Relaxed surfaces of NbMo7 (Fm-3m)

Miller indices refer to the conventional cell with roughly a = 8.1 Å. A slab's termination, or an adsorbate's site, needn't be the most stable one. Unless it was free, the lattice is the bulk crystal's, which may come from another functional.

A (311) slab (35 Mo and 5 Nb atoms), relaxed in r2SCAN with the first 12 atoms held:
40
Lattice="5.6748 0 0 -2.8374 9.4106 0 0 0 26.8788" pbc="T T F"
Mo 0 3.422 12.23
Mo 2.837 3.422 12.23
Mo -1.419 8.127 12.23
Mo 1.419 8.127 12.23
Mo 1.419 1.283 13.439
Mo 4.256 1.283 13.439
Mo 0 5.989 13.439
Nb 2.837 5.989 13.439
Mo 1.419 3.85 14.649
Mo 4.256 3.85 14.649
Mo 0 8.555 14.649
Mo 2.837 8.555 14.649
Mo 0.695 3.07 7.648
Mo 0.772 8.164 7.664
Mo 3.977 0.996 8.507
Nb 0.261 5.627 8.532
Mo 1.134 0.861 8.577
Mo 3.013 5.587 8.612
Mo -0.697 3.214 9.657
Mo 2.164 3.333 9.677
Mo 2.267 7.922 9.679
Mo -0.566 8.006 9.707
Mo 3.832 5.611 10.934
Mo 0.412 0.915 10.99
Nb 3.242 0.922 10.973
Mo 0.956 5.616 11.004
Mo 2.332 1.661 15.906
Mo -1.007 6.357 15.895
Nb 5.165 1.576 16.037
Mo 1.78 6.421 15.954
Mo 3.367 4.081 17.089
Mo -1.998 8.575 17.09
Mo 0.555 4.085 17.163
Mo 0.742 8.757 17.196
Mo 1.555 1.609 18.312
Nb -0.271 6.382 18.344
Mo 2.489 6.402 18.302
Mo 4.24 2.107 18.443
Mo 2.353 9.331 19.027
Mo 1.98 3.947 19.177

A (311) slab (35 Mo and 5 Nb atoms), relaxed in r2SCAN with the first 16 atoms held:
40
Lattice="5.6748 0 0 -2.8374 9.4106 0 0 0 25.6689" pbc="T T F"
Mo 1.419 2.994 11.02
Mo 4.256 2.994 11.02
Mo 0 7.7 11.02
Mo 2.837 7.7 11.02
Mo 0 0.856 12.23
Nb 2.837 0.856 12.23
Mo -1.419 5.561 12.23
Mo 1.419 5.561 12.23
Mo 0 3.422 13.439
Mo 2.837 3.422 13.439
Mo -1.419 8.127 13.439
Mo 1.419 8.127 13.439
Mo 1.419 1.283 14.649
Mo 4.256 1.283 14.649
Mo 0 5.989 14.649
Nb 2.837 5.989 14.649
Mo 0.055 9.256 7.276
Mo 3.697 5.235 7.487
Nb 0.055 0.714 7.592
Mo 0.811 5.38 7.565
Mo 2.786 2.189 8.395
Mo -1.416 7.611 8.394
Mo 1.565 7.671 8.561
Mo -0.015 3.144 8.802
Mo 2.688 4.98 9.564
Mo 1.358 0.522 9.732
Mo 4.23 0.644 9.77
Nb -0.187 5.488 9.874
Mo -0.969 3.815 15.908
Mo 1.873 3.797 15.925
Mo -0.405 8.516 15.89
Mo 2.442 8.547 15.898
Mo 3.544 1.424 17.112
Mo 0.717 6.13 17.123
Nb 0.721 1.456 17.178
Mo 3.533 6.166 17.182
Mo -0.234 3.945 18.2
Mo 2.641 3.892 18.199
Mo -1.084 8.42 18.193
Mo 1.687 8.513 18.171

A (210) slab (42 Mo and 6 Nb atoms), relaxed in r2SCAN with the first 16 atoms held:
48
Lattice="8.0254 0 0 -4.0127 8.9727 0 0 0 24.65" pbc="T T F"
Mo 2.006 2.692 10.979
Mo 6.019 2.692 10.979
Nb 0 7.178 10.979
Mo 4.013 7.178 10.979
Mo 2.006 0 11.876
Mo 6.019 0 11.876
Mo 0 4.486 11.876
Mo 4.013 4.486 11.876
Nb 0 1.795 12.774
Mo 4.013 1.795 12.774
Mo -2.006 6.281 12.774
Mo 2.006 6.281 12.774
Mo 2.006 3.589 13.671
Mo 6.019 3.589 13.671
Mo 0 8.075 13.671
Mo 4.013 8.075 13.671
Nb 0 0.973 7.604
Mo -2.036 5.522 7.705
Mo 2.036 5.522 7.705
Mo 4.013 1.006 7.766
Mo 0 6.963 8.323
Mo 1.961 2.528 8.4
Mo 6.064 2.528 8.4
Mo 4.013 7.099 8.399
Nb 4.013 3.975 8.99
Mo -1.941 8.476 9.049
Mo 1.941 8.476 9.049
Mo 0 4.047 9.093
Mo 0 1.062 10.086
Mo -2.039 5.585 10.094
Mo 2.039 5.585 10.094
Mo 4.013 1.171 10.164
Mo 0 5.139 14.504
Mo 1.947 0.666 14.574
Mo 6.078 0.666 14.574
Nb 4.013 5.215 14.551
Mo 4.013 2.169 15.513
Mo -1.92 6.749 15.599
Mo 1.92 6.749 15.599
Mo 0 2.373 15.675
Mo 2.092 3.742 16.259
Mo 5.934 3.742 16.259
Mo 4.013 8.085 16.259
Nb 0 8.306 16.399
Mo 1.798 0.871 16.937
Mo 6.228 0.871 16.937
Mo 0 5.201 16.898
Mo 4.013 5.328 17.02

A (331) slab (42 Mo and 6 Nb atoms), relaxed in r2SCAN with the first 20 atoms held:
48
Lattice="5.6748 0 0 2.8374 12.368 0 0 0 25.8269" pbc="T T F"
Mo 1.419 2.278 11.072
Mo 4.256 2.278 11.072
Mo 2.837 8.462 11.072
Mo 5.675 8.462 11.072
Nb 2.837 4.557 11.993
Mo 5.675 4.557 11.993
Mo 4.256 10.741 11.993
Mo 7.094 10.741 11.993
Mo 2.837 0.651 12.913
Mo 5.675 0.651 12.913
Mo 4.256 6.835 12.913
Mo 7.094 6.835 12.913
Mo 1.419 2.929 13.834
Mo 4.256 2.929 13.834
Mo 2.837 9.113 13.834
Nb 5.675 9.113 13.834
Mo 2.837 5.208 14.755
Mo 5.675 5.208 14.755
Mo 4.256 11.392 14.755
Mo 7.094 11.392 14.755
Mo 6.124 5.706 7.947
Mo 7.238 11.997 7.892
Nb 4.671 7.951 8.458
Mo 0.438 1.813 8.552
Mo 3.255 1.792 8.588
Mo 7.49 8.008 8.572
Mo 2.168 4.027 9.247
Mo 3.532 10.202 9.254
Mo 4.985 4.002 9.375
Mo 6.35 10.19 9.366
Mo 3.815 6.229 10.123
Mo 2.39 0.014 10.156
Nb 5.243 0.059 10.235
Mo 6.661 6.246 10.273
Mo 3.275 1.246 15.574
Mo 1.896 7.459 15.646
Nb 0.437 1.311 15.721
Mo 4.666 7.399 15.658
Mo 2.194 3.514 16.535
Mo 4.965 3.522 16.518
Mo 6.365 9.654 16.468
Mo 3.521 9.583 16.559
Mo 6.69 5.688 17.23
Mo 5.165 11.834 17.202
Mo 8.053 11.82 17.238
Nb 3.812 5.767 17.473
Mo 3.958 1.682 17.87
Mo 5.665 7.846 17.941

A (111) slab (21 Mo and 3 Nb atoms), relaxed in r2SCAN with the first 8 atoms held:
24
Lattice="5.6748 0 0 -2.8374 4.9145 0 0 0 26.3637" pbc="T T F"
Mo 1.419 0.819 12.023
Mo 4.256 0.819 12.023
Nb 0 3.276 12.023
Mo 2.837 3.276 12.023
Mo 0 0 14.34
Mo 2.837 0 14.34
Mo -1.419 2.457 14.34
Mo 1.419 2.457 14.34
Nb 0 0 7.046
Mo -1.411 2.462 7.653
Mo 1.411 2.462 7.653
Mo 0 4.906 7.653
Mo 0 1.605 9.618
Mo -1.447 4.112 9.618
Mo 1.447 4.112 9.618
Mo 2.837 1.638 10.012
Mo 0 1.622 16.614
Mo -1.433 4.104 16.614
Mo 1.433 4.104 16.614
Nb 2.837 1.638 16.826
Mo 0 3.276 18.589
Mo 1.332 0.769 19.06
Mo 4.343 0.769 19.06
Mo 2.837 3.376 19.06

A (211) slab (49 Mo and 7 Nb atoms), relaxed in r2SCAN with the first 20 atoms held:
56
Lattice="5.6748 0 0 0 13.9004 0 0 0 26.2473" pbc="T T F"
Nb 0 4.633 11.485
Mo 2.837 4.633 11.485
Mo 0 11.584 11.485
Mo 2.837 11.584 11.485
Mo 1.419 2.317 12.305
Mo 4.256 2.317 12.305
Mo 1.419 9.267 12.305
Mo 4.256 9.267 12.305
Mo 0 0 13.124
Nb 2.837 0 13.124
Mo 0 6.95 13.124
Mo 2.837 6.95 13.124
Mo 1.419 4.633 13.943
Mo 4.256 4.633 13.943
Mo 1.419 11.584 13.943
Mo 4.256 11.584 13.943
Mo 0 2.317 14.762
Mo 2.837 2.317 14.762
Nb 0 9.267 14.762
Mo 2.837 9.267 14.762
Mo 1.492 1.259 7.928
Mo 4.183 1.259 7.928
Nb 0 13.109 8.252
Mo 2.837 5.723 8.566
Mo 2.837 12.951 8.591
Mo 0 6.267 8.699
Mo 1.397 3.92 9.192
Mo 4.278 3.92 9.192
Mo 1.396 10.928 9.26
Mo 4.279 10.928 9.26
Nb 2.837 8.766 9.794
Mo 0 1.817 10.046
Mo 0 8.86 10.028
Mo 2.837 1.845 10.123
Mo 1.432 6.719 10.694
Mo 4.242 6.719 10.694
Mo 1.402 13.643 10.657
Mo 4.273 13.643 10.657
Mo 1.418 0.257 15.543
Mo 4.257 0.257 15.543
Mo 1.424 7.214 15.558
Mo 4.251 7.214 15.558
Mo 0 5.132 16.217
Nb 2.837 5.103 16.222
Mo 0 12.053 16.216
Mo 2.837 12.108 16.254
Mo 1.388 2.986 17.027
Mo 4.287 2.986 17.027
Mo 1.426 10.001 17.02
Mo 4.249 10.001 17.02
Nb 0 0.714 17.72
Mo 2.837 1.189 17.66
Mo 0 7.901 17.723
Mo 2.837 7.903 17.731
Mo 1.396 5.898 18.356
Mo 4.279 5.898 18.356
